Relaxed point defects in CaSn2O3 (Pnma)

Each is one defect in a periodic cell, named by the atoms that it adds and removes. Nearby atoms may have rearranged, and its site needn't be the most stable one. Unless it was free, the lattice is the bulk crystal's, which may come from another functional.

F in place of one O atom (Ca16FO47Sn32, charge +1), loosely relaxed in r2SCAN+rVV10:
96
Lattice="11.444 0 0 5.722 0 -10.7735 0 13.9428 0" pbc="T T T"
Sn 12.796 8.384 -10.728
Sn 7.079 12.454 -10.749
Sn 12.801 12.518 -10.727
Ca 6.998 3.484 -10.573
Ca 12.722 3.478 -10.568
O 6.784 10.385 -10.093
O 12.513 10.449 -10.12
O 8.515 1.958 -9.627
O 14.254 1.996 -9.577
O 8.504 4.997 -9.572
O 14.24 4.988 -9.6
O 5.697 1.967 -9.272
O 5.688 5.069 -9.341
O 11.378 1.99 -9.233
O 11.373 4.97 -9.238
O 9.642 10.461 -8.698
O 15.372 10.469 -8.696
Sn 7.193 6.159 -8.458
Sn 7.233 1.004 -8.302
Ca 9.818 3.471 -8.27
Ca 15.626 3.514 -8.303
Sn 12.952 5.546 -8.054
Sn 9.939 8.415 -8.068
Sn 15.668 8.423 -8.071
Sn 9.94 12.52 -8.07
Sn 15.67 12.524 -8.067
Sn 12.964 1.438 -8.038
Ca 13.034 10.469 -7.865
Ca 7.316 10.47 -7.829
O 13.279 3.498 -7.434
F 7.654 2.998 -7.293
O 5.798 8.964 -6.867
O 11.514 8.96 -6.893
O 5.791 11.96 -6.861
O 11.515 11.969 -6.886
O 14.375 8.962 -6.553
O 8.657 8.971 -6.524
O 8.661 11.955 -6.523
O 14.377 11.965 -6.545
O 4.733 3.497 -6.062
O 10.355 3.502 -6.032
Ca 4.445 10.465 -5.552
Ca 10.188 10.465 -5.549
Sn 4.387 1.438 -5.428
Sn 10.087 1.429 -5.414
Sn 4.391 5.548 -5.412
Sn 10.091 5.561 -5.403
Sn 12.807 8.39 -5.358
Sn 12.809 12.529 -5.351
Sn 7.09 8.414 -5.318
Sn 7.091 12.518 -5.325
Ca 7.011 3.481 -5.173
Ca 12.725 3.491 -5.194
O 6.788 10.463 -4.712
O 12.52 10.457 -4.749
O 2.822 1.999 -4.225
O 8.532 1.983 -4.198
O 2.82 4.976 -4.216
O 8.523 4.987 -4.207
O 5.68 1.986 -3.884
O 11.398 1.98 -3.892
O 5.673 4.987 -3.869
O 11.392 4.998 -3.876
O 3.924 10.445 -3.3
O 9.656 10.451 -3.298
Ca 4.155 3.481 -2.892
Ca 9.875 3.478 -2.904
Sn 1.526 1.423 -2.693
Sn 7.238 1.422 -2.666
Sn 1.528 5.536 -2.682
Sn 7.238 5.546 -2.665
Sn 4.228 8.386 -2.706
Sn 9.908 8.385 -2.712
Sn 4.217 12.516 -2.695
Sn 9.933 12.515 -2.69
Ca 1.578 10.45 -2.513
Ca 7.295 10.456 -2.458
O 1.802 3.482 -2.059
O 7.526 3.485 -2.051
O 5.778 8.942 -1.488
O 11.493 8.934 -1.501
O 11.499 11.929 -1.48
O 5.776 11.962 -1.484
O 8.637 8.941 -1.163
O 2.923 8.952 -1.163
O 2.917 11.931 -1.165
O 8.64 11.955 -1.16
O 4.659 3.483 -0.63
O 10.373 3.472 -0.634
Ca 10.132 10.444 -0.177
Ca 4.459 10.452 -0.176
Sn 10.033 5.526 -0.089
Sn 4.401 1.421 -0.023
Sn 10.072 1.422 -0.022
Sn 4.389 5.529 -0.014
Sn 1.353 8.412 -0.025

F in place of one O atom (Ca16FO47Sn32, atomic moments summing to 0.5 μB), relaxed in r2SCAN+rVV10:
96
Lattice="11.444 0 0 5.722 0 -10.7735 0 13.9428 0" pbc="T T T"
Sn 10.093 5.538 -10.751
Sn 12.796 8.381 -10.731
Sn 7.051 12.427 -10.741
Sn 12.79 12.507 -10.721
Ca 12.746 3.508 -10.556
Ca 7.02 3.54 -10.539
O 6.759 10.368 -10.133
O 12.503 10.446 -10.117
O 8.529 1.952 -9.646
O 14.28 2.017 -9.585
O 14.27 5.026 -9.58
O 8.541 4.972 -9.501
O 5.719 1.985 -9.272
O 5.718 5.111 -9.273
O 11.399 1.993 -9.245
O 11.396 4.969 -9.234
O 9.631 10.446 -8.702
O 15.357 10.459 -8.712
Sn 7.247 0.959 -8.347
Ca 9.833 3.457 -8.257
Ca 15.658 3.546 -8.308
Sn 7.26 6.086 -8.244
Sn 12.991 1.453 -8.051
Sn 9.931 8.383 -8.088
Sn 15.656 8.403 -8.087
Sn 9.929 12.504 -8.088
Sn 15.665 12.506 -8.083
Sn 12.962 5.559 -8.043
Ca 7.303 10.412 -7.867
Ca 13.022 10.454 -7.862
O 13.285 3.504 -7.435
F 7.712 2.855 -7.25
O 5.778 8.938 -6.866
O 11.504 8.954 -6.882
O 5.785 11.928 -6.887
O 11.509 11.97 -6.899
O 14.369 8.959 -6.554
O 8.646 11.933 -6.552
O 8.655 8.955 -6.524
O 14.374 11.956 -6.55
O 4.739 3.494 -6.068
O 10.363 3.517 -6.019
Ca 4.443 10.449 -5.553
Ca 10.176 10.457 -5.575
Sn 4.396 1.453 -5.433
Sn 10.083 1.45 -5.401
Sn 4.407 5.549 -5.427
Sn 10.079 5.579 -5.398
Sn 12.799 8.393 -5.358
Sn 7.081 12.499 -5.356
Sn 12.804 12.525 -5.359
Sn 7.086 8.397 -5.325
Ca 7.027 3.533 -5.202
Ca 12.723 3.503 -5.196
O 12.512 10.467 -4.751
O 6.762 10.459 -4.72
O 2.823 2.005 -4.229
O 8.535 2.018 -4.192
O 2.823 4.977 -4.233
O 8.536 5.006 -4.169
O 5.687 2.01 -3.894
O 11.396 2 -3.877
O 5.671 4.99 -3.867
O 11.398 5.011 -3.87
O 3.923 10.434 -3.297
O 9.597 10.48 -3.342
Ca 4.156 3.495 -2.895
Ca 9.882 3.51 -2.875
Sn 9.888 8.408 -2.751
Sn 1.53 1.438 -2.686
Sn 7.239 1.441 -2.675
Sn 1.544 5.548 -2.687
Sn 4.202 8.363 -2.688
Sn 4.205 12.503 -2.687
Sn 9.912 12.514 -2.701
Sn 7.228 5.552 -2.645
Ca 1.584 10.444 -2.514
Ca 7.269 10.457 -2.467
O 1.813 3.491 -2.045
O 7.53 3.489 -2.034
O 11.475 8.984 -1.607
O 5.76 8.932 -1.478
O 11.489 11.935 -1.504
O 5.76 11.953 -1.472
O 2.893 8.918 -1.158
O 8.619 8.953 -1.188
O 2.904 11.929 -1.157
O 8.628 11.955 -1.16
O 4.668 3.496 -0.63
O 10.408 3.527 -0.604
Ca 4.425 10.422 -0.176
Ca 10.133 10.428 -0.202
Sn 1.27 8.308 -0.061
Sn 4.419 1.436 -0.042
Sn 10.104 1.467 -0.034
Sn 10.093 5.61 -0.04

F in place of one O atom (Ca16FO47Sn32, charge -1), loosely relaxed in r2SCAN+rVV10:
96
Lattice="11.444 0 0 5.722 0 -10.7735 0 13.9428 0" pbc="T T T"
Sn 12.801 8.401 -10.771
Sn 7.043 8.413 -10.728
Sn 7.078 12.527 -10.727
Sn 12.778 12.516 -10.744
Ca 7.009 3.521 -10.585
Ca 12.735 3.51 -10.589
O 6.772 10.489 -10.095
O 12.467 10.459 -10.141
O 8.531 2.011 -9.606
O 14.258 2.009 -9.598
O 8.539 5.013 -9.627
O 14.249 5.008 -9.588
O 5.672 2.014 -9.26
O 11.393 1.998 -9.272
O 5.674 5.03 -9.268
O 11.395 4.992 -9.273
O 15.27 10.419 -8.79
O 9.642 10.401 -8.671
Ca 9.868 3.511 -8.294
Ca 15.599 3.526 -8.273
Sn 15.439 8.357 -8.291
Sn 7.242 1.45 -8.064
Sn 12.962 1.435 -8.07
Sn 7.261 5.591 -8.071
Sn 9.915 12.483 -8.083
Sn 15.643 12.45 -8.103
Sn 12.949 5.549 -8.042
Sn 9.909 8.312 -8.045
Ca 12.948 10.441 -7.873
Ca 7.343 10.387 -7.849
O 7.535 3.511 -7.455
O 13.254 3.486 -7.442
F 5.679 8.972 -7.111
O 5.76 11.851 -6.906
O 11.483 11.954 -6.865
O 11.476 8.915 -6.849
O 14.337 8.908 -6.634
O 14.363 11.888 -6.561
O 8.582 8.879 -6.507
O 8.618 11.924 -6.548
O 4.686 3.52 -6.028
O 10.401 3.508 -6.042
Ca 4.434 10.339 -5.573
Ca 10.156 10.426 -5.569
Sn 4.388 1.468 -5.421
Sn 10.104 1.456 -5.419
Sn 4.382 5.642 -5.44
Sn 10.111 5.577 -5.428
Sn 7.03 12.459 -5.356
Sn 12.802 8.369 -5.318
Sn 12.817 12.492 -5.342
Ca 7.005 3.544 -5.198
Ca 12.746 3.531 -5.188
Sn 7.253 8.312 -5.001
O 6.745 10.404 -4.744
O 12.514 10.445 -4.741
O 2.818 2.025 -4.219
O 8.533 2.024 -4.224
O 2.824 5.049 -4.206
O 8.539 5.036 -4.214
O 5.677 2.02 -3.88
O 11.399 2.014 -3.882
O 5.679 5.049 -3.889
O 11.402 5.013 -3.89
O 3.9 10.464 -3.337
O 9.663 10.527 -3.326
Ca 4.156 3.547 -2.921
Ca 9.874 3.527 -2.908
Sn 9.925 8.418 -2.806
Sn 1.53 1.462 -2.679
Sn 7.246 1.472 -2.679
Sn 1.514 5.595 -2.671
Sn 7.239 5.607 -2.672
Sn 4.181 8.388 -2.732
Sn 4.195 12.515 -2.71
Sn 9.932 12.568 -2.708
Ca 1.566 10.456 -2.478
Ca 7.312 10.463 -2.481
O 1.815 3.516 -2.065
O 7.543 3.524 -2.068
O 5.773 8.946 -1.535
O 11.488 8.976 -1.493
O 5.77 11.958 -1.512
O 11.506 11.999 -1.505
O 2.908 8.951 -1.154
O 8.653 8.951 -1.203
O 2.918 11.948 -1.159
O 8.631 11.98 -1.174
O 4.681 3.492 -0.664
O 10.394 3.499 -0.649
Ca 4.433 10.434 -0.177
Ca 10.166 10.472 -0.247
Sn 4.394 5.563 -0.052
Sn 4.374 1.447 -0.04
Sn 10.104 1.449 -0.023
Sn 10.088 5.562 -0.039

F in place of one O atom (Ca16FO47Sn32, charge +1), loosely relaxed in HSE06:
96
Lattice="11.444 0 0 5.722 0 -10.7735 0 13.9428 0" pbc="T T T"
Sn 10.12 5.523 -10.772
Sn 7.067 12.456 -10.754
Sn 12.784 8.391 -10.745
Sn 12.788 12.511 -10.742
Ca 7.012 3.485 -10.571
Ca 12.74 3.477 -10.563
O 6.778 10.396 -10.093
O 12.507 10.449 -10.123
O 8.527 1.955 -9.626
O 14.271 1.995 -9.576
O 8.514 4.998 -9.561
O 14.257 4.986 -9.593
O 5.708 1.968 -9.274
O 5.701 5.07 -9.334
O 11.395 1.984 -9.239
O 11.386 4.969 -9.236
O 9.634 10.459 -8.707
O 15.364 10.468 -8.705
Sn 7.195 6.187 -8.515
Sn 7.239 1.007 -8.321
Ca 9.84 3.463 -8.27
Ca 15.64 3.511 -8.294
Sn 12.967 5.533 -8.059
Sn 9.928 8.424 -8.062
Sn 15.659 8.428 -8.071
Sn 9.928 12.509 -8.064
Sn 15.658 12.516 -8.064
Sn 12.98 1.444 -8.049
Ca 13.02 10.468 -7.871
Ca 7.302 10.467 -7.836
O 13.287 3.493 -7.427
F 7.661 3.013 -7.286
O 5.785 8.962 -6.872
O 11.503 8.958 -6.898
O 5.778 11.958 -6.866
O 11.502 11.968 -6.891
O 14.363 8.962 -6.562
O 14.362 11.964 -6.552
O 8.644 8.971 -6.53
O 8.646 11.951 -6.53
O 4.743 3.501 -6.058
O 10.363 3.505 -6.033
Ca 4.432 10.464 -5.558
Ca 10.174 10.464 -5.554
Sn 4.398 1.45 -5.413
Sn 10.097 1.441 -5.402
Sn 4.396 5.542 -5.395
Sn 10.103 5.556 -5.388
Sn 12.797 8.396 -5.375
Sn 12.796 12.522 -5.365
Sn 7.076 8.425 -5.332
Sn 7.077 12.507 -5.34
Ca 7.017 3.473 -5.159
Ca 12.737 3.494 -5.192
O 6.777 10.463 -4.708
O 12.511 10.456 -4.749
O 2.831 2.002 -4.223
O 8.543 1.983 -4.189
O 2.827 4.978 -4.209
O 8.533 4.985 -4.207
O 5.687 1.983 -3.871
O 11.407 1.985 -3.888
O 5.682 4.986 -3.864
O 11.403 4.998 -3.871
O 3.914 10.445 -3.309
O 9.651 10.448 -3.305
Ca 4.163 3.483 -2.885
Ca 9.887 3.482 -2.897
Sn 1.536 1.431 -2.702
Sn 7.249 1.428 -2.668
Sn 1.536 5.529 -2.683
Sn 7.251 5.533 -2.671
Sn 4.211 8.393 -2.698
Sn 9.904 8.391 -2.701
Sn 4.2 12.506 -2.684
Sn 9.925 12.504 -2.68
Ca 1.568 10.447 -2.514
Ca 7.286 10.456 -2.461
O 1.809 3.481 -2.05
O 7.535 3.484 -2.04
O 5.765 8.944 -1.494
O 11.488 8.93 -1.496
O 11.492 11.929 -1.479
O 5.764 11.96 -1.489
O 2.911 8.95 -1.161
O 8.628 8.942 -1.166
O 2.902 11.931 -1.161
O 8.631 11.953 -1.161
O 4.667 3.484 -0.626
O 10.385 3.476 -0.631
Ca 10.124 10.441 -0.179
Ca 4.447 10.451 -0.178
Sn 10.049 5.524 -0.071
Sn 4.413 1.424 -0.017
Sn 10.087 1.428 -0.014
Sn 1.347 8.424 -0.019

F in place of one O atom (Ca16FO47Sn32, atomic moments summing to 0.5 μB), relaxed in HSE06:
96
Lattice="11.444 0 0 5.722 0 -10.7735 0 13.9428 0" pbc="T T T"
Sn 12.779 8.381 -10.765
Sn 7.041 12.436 -10.766
Sn 10.087 5.536 -10.707
Sn 12.778 12.498 -10.742
Ca 7.026 3.527 -10.527
Ca 12.748 3.507 -10.547
O 6.754 10.394 -10.145
O 12.491 10.442 -10.13
O 8.532 1.931 -9.649
O 14.284 2.009 -9.583
O 14.275 5.011 -9.567
O 8.535 4.964 -9.467
O 5.723 1.965 -9.267
O 5.719 5.095 -9.259
O 11.406 1.977 -9.246
O 11.398 4.96 -9.212
O 9.617 10.429 -8.724
O 15.352 10.446 -8.728
Sn 7.249 0.923 -8.375
Ca 15.664 3.523 -8.294
Ca 9.839 3.431 -8.248
Sn 7.24 6.1 -8.239
Sn 12.996 1.444 -8.06
Sn 9.912 8.378 -8.082
Sn 15.651 8.4 -8.082
Sn 9.911 12.477 -8.103
Sn 15.651 12.489 -8.097
Sn 12.972 5.531 -8.037
Ca 7.286 10.4 -7.886
Ca 13.007 10.446 -7.882
O 13.292 3.485 -7.421
F 7.737 2.782 -7.221
O 5.757 8.943 -6.861
O 11.487 8.95 -6.899
O 5.769 11.92 -6.908
O 11.489 11.961 -6.919
O 14.35 8.955 -6.572
O 8.631 11.922 -6.573
O 14.355 11.954 -6.575
O 8.64 8.951 -6.533
O 4.745 3.491 -6.058
O 10.376 3.512 -6.015
Ca 4.422 10.453 -5.569
Ca 10.16 10.454 -5.584
Sn 4.405 1.458 -5.401
Sn 10.099 1.457 -5.372
Sn 4.424 5.542 -5.412
Sn 10.095 5.57 -5.384
Sn 12.782 8.399 -5.38
Sn 7.065 12.491 -5.389
Sn 12.786 12.519 -5.393
Sn 7.07 8.413 -5.336
Ca 7.04 3.528 -5.199
Ca 12.738 3.504 -5.185
O 12.499 10.466 -4.763
O 6.754 10.465 -4.725
O 2.835 2.014 -4.21
O 8.552 2.025 -4.174
O 2.84 4.982 -4.222
O 8.552 5.004 -4.163
O 5.698 2.014 -3.876
O 11.414 2.004 -3.861
O 5.689 4.997 -3.861
O 11.415 5.01 -3.863
O 9.591 10.479 -3.353
O 3.907 10.458 -3.323
Ca 4.173 3.507 -2.88
Ca 9.899 3.517 -2.865
Sn 1.547 1.454 -2.677
Sn 7.253 1.459 -2.669
Sn 1.556 5.546 -2.69
Sn 4.191 8.396 -2.708
Sn 9.878 8.417 -2.748
Sn 4.192 12.511 -2.686
Sn 9.897 12.511 -2.703
Sn 7.247 5.55 -2.65
Ca 1.564 10.453 -2.525
Ca 7.264 10.462 -2.478
O 1.825 3.5 -2.027
O 7.541 3.498 -2.015
O 11.463 8.98 -1.604
O 5.752 8.941 -1.505
O 11.477 11.946 -1.517
O 5.751 11.958 -1.489
O 2.89 8.941 -1.188
O 8.611 8.954 -1.194
O 2.894 11.935 -1.167
O 8.62 11.954 -1.168
O 4.668 3.5 -0.615
O 10.415 3.515 -0.598
Ca 4.417 10.428 -0.192
Ca 10.129 10.429 -0.211
Sn 1.282 8.327 -0.084
Sn 4.426 1.441 -0.038
Sn 10.109 1.462 -0.022
Sn 10.1 5.587 -0.012

One O vacancy (Ca16O47Sn32, charge +2), loosely relaxed in r2SCAN+rVV10:
95
Lattice="11.4435 0 0 5.7217 0 -10.7741 0 13.9427 0" pbc="T T T"
Sn 7.075 12.462 -10.773
Sn 12.798 8.389 -10.727
Sn 12.799 12.521 -10.726
Ca 7.038 3.485 -10.596
Ca 12.751 3.484 -10.574
O 6.789 10.453 -10.082
O 12.52 10.455 -10.127
O 14.286 1.995 -9.591
O 14.286 4.975 -9.592
O 8.535 1.991 -9.498
O 8.535 4.979 -9.502
O 5.729 1.929 -9.346
O 11.431 1.957 -9.291
O 5.73 5.039 -9.346
O 11.432 5.013 -9.295
O 9.641 10.456 -8.7
O 15.377 10.457 -8.698
Sn 7.198 0.79 -8.456
Sn 7.2 6.175 -8.454
Ca 9.987 3.487 -8.339
Ca 15.651 3.486 -8.323
Sn 12.998 1.407 -8.07
Sn 12.997 5.561 -8.072
Sn 9.934 8.405 -8.073
Sn 15.67 8.41 -8.072
Sn 9.934 12.507 -8.073
Sn 15.67 12.503 -8.072
Ca 13.031 10.455 -7.869
Ca 7.315 10.456 -7.812
O 13.235 3.485 -7.452
O 11.511 8.945 -6.901
O 5.795 8.951 -6.863
O 5.796 11.96 -6.862
O 11.511 11.966 -6.901
O 14.375 8.95 -6.558
O 14.375 11.96 -6.558
O 8.659 8.962 -6.522
O 8.659 11.95 -6.522
O 4.847 3.485 -6.096
O 10.06 3.486 -6.075
Ca 4.44 10.455 -5.556
Ca 10.189 10.456 -5.55
Sn 4.399 1.427 -5.413
Sn 10.003 1.406 -5.422
Sn 4.399 5.544 -5.41
Sn 10.003 5.568 -5.42
Sn 12.806 8.385 -5.366
Sn 12.807 12.525 -5.366
Sn 7.091 8.41 -5.316
Sn 7.091 12.5 -5.314
Ca 12.708 3.485 -5.224
Ca 6.985 3.484 -5.027
O 12.525 10.455 -4.764
O 6.785 10.454 -4.708
O 2.807 2.013 -4.254
O 2.806 4.957 -4.254
O 8.484 1.942 -4.151
O 8.484 5.027 -4.151
O 11.361 1.997 -3.957
O 11.361 4.972 -3.956
O 5.64 1.981 -3.827
O 5.641 4.986 -3.826
O 3.922 10.457 -3.299
O 9.665 10.458 -3.296
Ca 4.106 3.484 -2.859
Ca 9.853 3.484 -2.918
Sn 1.484 1.424 -2.746
Sn 1.484 5.541 -2.743
Sn 4.219 8.394 -2.704
Sn 9.921 8.395 -2.705
Sn 4.218 12.519 -2.701
Sn 9.923 12.519 -2.701
Sn 7.196 1.399 -2.61
Sn 7.196 5.568 -2.608
Ca 1.573 10.456 -2.531
Ca 7.287 10.456 -2.454
O 1.766 3.483 -2.094
O 7.489 3.484 -2.061
O 5.769 8.94 -1.482
O 11.493 8.962 -1.481
O 11.495 11.95 -1.477
O 5.77 11.972 -1.481
O 8.634 8.943 -1.169
O 2.912 8.968 -1.163
O 2.911 11.942 -1.161
O 8.635 11.968 -1.168
O 10.374 3.484 -0.656
O 4.599 3.484 -0.579
Ca 4.461 10.455 -0.178
Ca 10.112 10.455 -0.179
Sn 10.065 1.435 -0.086
Sn 10.067 5.533 -0.085
Sn 4.371 1.415 -0.008
Sn 4.371 5.553 -0.011
Sn 1.352 8.448 -0.006

One O vacancy (Ca16O47Sn32), relaxed in r2SCAN+rVV10:
95
Lattice="11.4435 0 0 5.7217 0 -10.7741 0 13.9427 0" pbc="T T T"
Sn 10.093 1.413 -10.766
Sn 7.048 8.385 -10.77
Sn 12.78 8.396 -10.762
Sn 7.051 12.521 -10.77
Sn 12.78 12.515 -10.762
Ca 7.057 3.487 -10.562
Ca 12.769 3.486 -10.579
O 6.76 10.452 -10.152
O 12.485 10.455 -10.149
O 14.297 1.992 -9.584
O 14.297 4.986 -9.592
O 8.58 2.019 -9.497
O 8.58 4.957 -9.511
O 5.718 1.982 -9.256
O 11.449 1.963 -9.279
O 5.72 4.997 -9.261
O 11.451 5.013 -9.287
O 9.606 10.456 -8.728
O 15.348 10.458 -8.732
Ca 10.005 3.491 -8.298
Ca 15.636 3.493 -8.284
Sn 13.01 1.412 -8.062
Sn 13.011 5.567 -8.069
Sn 9.897 8.391 -8.11
Sn 15.639 8.396 -8.116
Sn 9.898 12.521 -8.112
Sn 15.638 12.52 -8.119
Sn 7.258 1.506 -7.965
Sn 7.264 5.505 -7.986
Ca 7.276 10.454 -7.894
Ca 12.999 10.456 -7.894
O 13.245 3.491 -7.449
O 11.479 8.945 -6.918
O 5.752 8.957 -6.901
O 5.751 11.952 -6.909
O 11.481 11.968 -6.919
O 8.625 8.965 -6.565
O 14.343 8.957 -6.583
O 8.623 11.947 -6.57
O 14.343 11.958 -6.584
O 4.697 3.483 -6.027
O 10.312 3.483 -6.03
Ca 4.419 10.458 -5.594
Ca 10.147 10.457 -5.602
Sn 4.373 1.423 -5.401
Sn 10.064 1.418 -5.402
Sn 4.372 5.545 -5.401
Sn 10.064 5.55 -5.402
Sn 7.054 8.4 -5.373
Sn 12.778 8.395 -5.383
Sn 7.052 12.521 -5.383
Sn 12.778 12.517 -5.382
Ca 12.719 3.483 -5.199
Ca 6.992 3.483 -5.144
O 6.76 10.46 -4.76
O 12.49 10.456 -4.768
O 2.803 1.995 -4.21
O 8.516 1.982 -4.182
O 2.803 4.972 -4.21
O 8.516 4.986 -4.183
O 5.66 1.984 -3.858
O 11.384 1.989 -3.888
O 5.66 4.98 -3.861
O 11.385 4.977 -3.891
O 3.903 10.454 -3.341
O 9.619 10.457 -3.349
Ca 4.135 3.482 -2.863
Ca 9.868 3.483 -2.882
Sn 1.504 1.423 -2.683
Sn 7.224 1.414 -2.653
Sn 1.504 5.542 -2.681
Sn 7.223 5.552 -2.654
Sn 4.188 8.397 -2.724
Sn 9.908 8.398 -2.734
Sn 4.188 12.512 -2.726
Sn 9.908 12.514 -2.732
Ca 1.557 10.453 -2.508
Ca 7.275 10.456 -2.507
O 1.803 3.482 -2.052
O 7.517 3.484 -2.056
O 5.758 8.948 -1.521
O 11.479 8.951 -1.538
O 5.758 11.962 -1.521
O 11.48 11.957 -1.537
O 2.9 8.954 -1.19
O 8.622 8.957 -1.193
O 2.9 11.951 -1.192
O 8.622 11.952 -1.193
O 4.652 3.481 -0.6
O 10.416 3.486 -0.629
Ca 4.418 10.454 -0.202
Ca 10.148 10.454 -0.211
Sn 10.139 1.423 -0.015
Sn 4.375 5.555 -0.005
Sn 10.141 5.55 -0.022

One O vacancy (Ca16O47Sn32, charge +1, atomic moments summing to 0.4 μB), loosely relaxed in r2SCAN+rVV10:
95
Lattice="11.4435 0 0 5.7217 0 -10.7741 0 13.9427 0" pbc="T T T"
Sn 7.067 12.492 -10.766
Sn 12.798 8.387 -10.733
Sn 12.796 12.516 -10.727
Ca 7.03 3.5 -10.588
Ca 12.757 3.492 -10.572
O 6.784 10.465 -10.111
O 12.515 10.453 -10.125
O 14.284 1.993 -9.591
O 14.287 4.985 -9.585
O 8.546 2.003 -9.541
O 8.553 4.965 -9.534
O 5.717 1.938 -9.336
O 11.426 1.967 -9.289
O 5.719 5.027 -9.31
O 11.429 5.007 -9.293
O 9.638 10.451 -8.699
O 15.379 10.453 -8.7
Sn 7.225 0.944 -8.353
Ca 9.959 3.491 -8.324
Ca 15.651 3.489 -8.315
Sn 7.241 5.891 -8.198
Sn 12.991 1.412 -8.07
Sn 12.989 5.559 -8.069
Sn 9.934 8.391 -8.075
Sn 15.669 8.397 -8.08
Sn 9.933 12.502 -8.077
Sn 15.668 12.503 -8.077
Ca 13.032 10.448 -7.869
Ca 7.307 10.439 -7.846
O 13.227 3.484 -7.457
O 5.789 8.942 -6.864
O 11.511 8.945 -6.892
O 5.796 11.954 -6.87
O 11.512 11.961 -6.899
O 14.373 8.949 -6.556
O 14.374 11.953 -6.556
O 8.656 8.958 -6.527
O 8.651 11.943 -6.532
O 4.75 3.478 -6.07
O 10.18 3.481 -6.056
Ca 4.441 10.45 -5.558
Ca 10.184 10.451 -5.561
Sn 4.377 1.425 -5.416
Sn 10.02 1.411 -5.42
Sn 4.378 5.543 -5.424
Sn 10.014 5.56 -5.423
Sn 12.806 8.386 -5.359
Sn 12.806 12.519 -5.361
Sn 7.089 8.401 -5.322
Sn 7.088 12.492 -5.32
Ca 12.699 3.485 -5.22
Ca 6.987 3.498 -5.129
O 12.52 10.456 -4.752
O 6.778 10.448 -4.713
O 2.793 2.003 -4.241
O 8.488 1.973 -4.179
O 2.794 4.966 -4.249
O 8.493 5.005 -4.164
O 5.645 1.995 -3.859
O 11.362 1.992 -3.93
O 5.643 4.978 -3.862
O 11.364 4.976 -3.937
O 3.923 10.46 -3.303
O 9.639 10.464 -3.315
Ca 4.109 3.488 -2.881
Ca 9.851 3.491 -2.906
Sn 1.485 1.426 -2.72
Sn 1.486 5.547 -2.728
Sn 4.212 8.393 -2.702
Sn 9.918 8.398 -2.715
Sn 4.214 12.521 -2.698
Sn 9.917 12.521 -2.707
Sn 7.199 1.421 -2.642
Sn 7.193 5.554 -2.635
Ca 1.576 10.458 -2.507
Ca 7.287 10.454 -2.459
O 1.77 3.486 -2.085
O 7.496 3.485 -2.054
O 5.77 8.941 -1.485
O 11.489 8.973 -1.519
O 5.77 11.965 -1.483
O 11.492 11.96 -1.496
O 8.634 8.949 -1.171
O 2.912 8.958 -1.168
O 2.915 11.953 -1.158
O 8.635 11.962 -1.166
O 4.627 3.485 -0.613
O 10.38 3.492 -0.645
Ca 4.443 10.448 -0.178
Ca 10.137 10.453 -0.185
Sn 10.073 1.437 -0.08
Sn 10.091 5.553 -0.056
Sn 4.383 1.426 -0.026
Sn 4.374 5.551 -0.022
Sn 1.334 8.401 -0.005

Ca in place of one Sn atom (Ca17O48Sn31), loosely relaxed in r2SCAN+rVV10:
96
Lattice="11.4435 0 0 5.7217 0 -10.7741 0 13.9427 0" pbc="T T T"
Sn 7.063 12.413 -10.685
Sn 12.779 12.497 -10.739
Ca 7.017 3.503 -10.581
Ca 12.734 3.475 -10.573
O 6.748 10.389 -10.08
O 12.481 10.437 -10.14
O 8.535 2.012 -9.585
O 14.264 1.995 -9.582
O 14.257 4.981 -9.598
O 8.515 5.064 -9.605
O 5.681 2.008 -9.258
O 5.688 5.048 -9.275
O 11.398 4.991 -9.255
O 11.4 1.985 -9.247
O 9.64 10.499 -8.725
O 15.329 10.485 -8.726
Ca 9.884 3.495 -8.279
Ca 15.601 3.501 -8.273
Sn 7.243 1.415 -8.067
Sn 12.97 5.551 -8.059
Sn 15.651 8.445 -8.131
Sn 9.896 8.451 -8.121
Sn 9.934 12.547 -8.088
Sn 15.625 12.536 -8.098
Sn 12.973 1.426 -8.048
Sn 7.24 5.514 -8.011
Ca 7.283 10.51 -7.866
Ca 12.996 10.472 -7.89
O 7.536 3.494 -7.436
O 13.26 3.497 -7.439
O 11.478 8.949 -6.933
O 5.781 8.961 -6.93
O 5.75 11.987 -6.886
O 11.49 11.968 -6.877
O 8.625 8.979 -6.576
O 14.349 8.953 -6.605
O 8.633 11.987 -6.555
O 14.344 11.955 -6.559
O 4.679 3.491 -6.02
O 10.394 3.489 -6.024
Ca 4.428 10.459 -5.593
Ca 10.146 10.469 -5.584
Sn 4.379 1.425 -5.402
Sn 10.105 1.423 -5.403
Sn 4.389 5.557 -5.389
Sn 10.098 5.55 -5.401
Sn 7.062 8.397 -5.373
Sn 12.781 8.383 -5.394
Sn 7.059 12.517 -5.351
Sn 12.792 12.489 -5.331
Ca 7.009 3.475 -5.171
Ca 12.737 3.492 -5.187
O 6.768 10.451 -4.764
O 12.491 10.42 -4.742
O 2.814 1.997 -4.207
O 8.537 1.982 -4.201
O 2.815 4.997 -4.192
O 8.537 4.975 -4.203
O 5.676 1.979 -3.864
O 11.404 1.987 -3.875
O 5.679 4.984 -3.858
O 11.398 4.995 -3.867
O 3.914 10.505 -3.358
O 9.607 10.521 -3.353
Ca 4.155 3.481 -2.883
Ca 9.88 3.477 -2.893
Sn 4.245 8.43 -2.787
Sn 9.892 8.436 -2.781
Sn 1.526 1.417 -2.673
Sn 7.246 1.415 -2.664
Sn 1.52 5.548 -2.661
Sn 7.254 5.546 -2.665
Sn 4.167 12.528 -2.682
Sn 9.939 12.538 -2.673
Ca 1.566 10.375 -2.45
Ca 7.296 10.49 -2.505
O 1.81 3.49 -2.055
O 7.537 3.481 -2.049
O 11.433 8.891 -1.576
O 5.813 8.952 -1.566
O 11.503 11.931 -1.485
O 5.761 11.965 -1.504
O 2.99 8.854 -1.248
O 8.624 8.964 -1.21
O 2.901 11.906 -1.147
O 8.639 11.955 -1.15
O 4.666 3.481 -0.623
O 10.392 3.499 -0.63
Ca 4.422 10.403 -0.226
Ca 10.189 10.406 -0.211
Sn 4.376 1.415 -0.002
Sn 10.105 1.425 -0.008
Sn 4.409 5.547 -0.033
Sn 10.076 5.544 -0.045
Ca 1.354 8.207 -0.023
Sn 7.07 8.395 -0.015
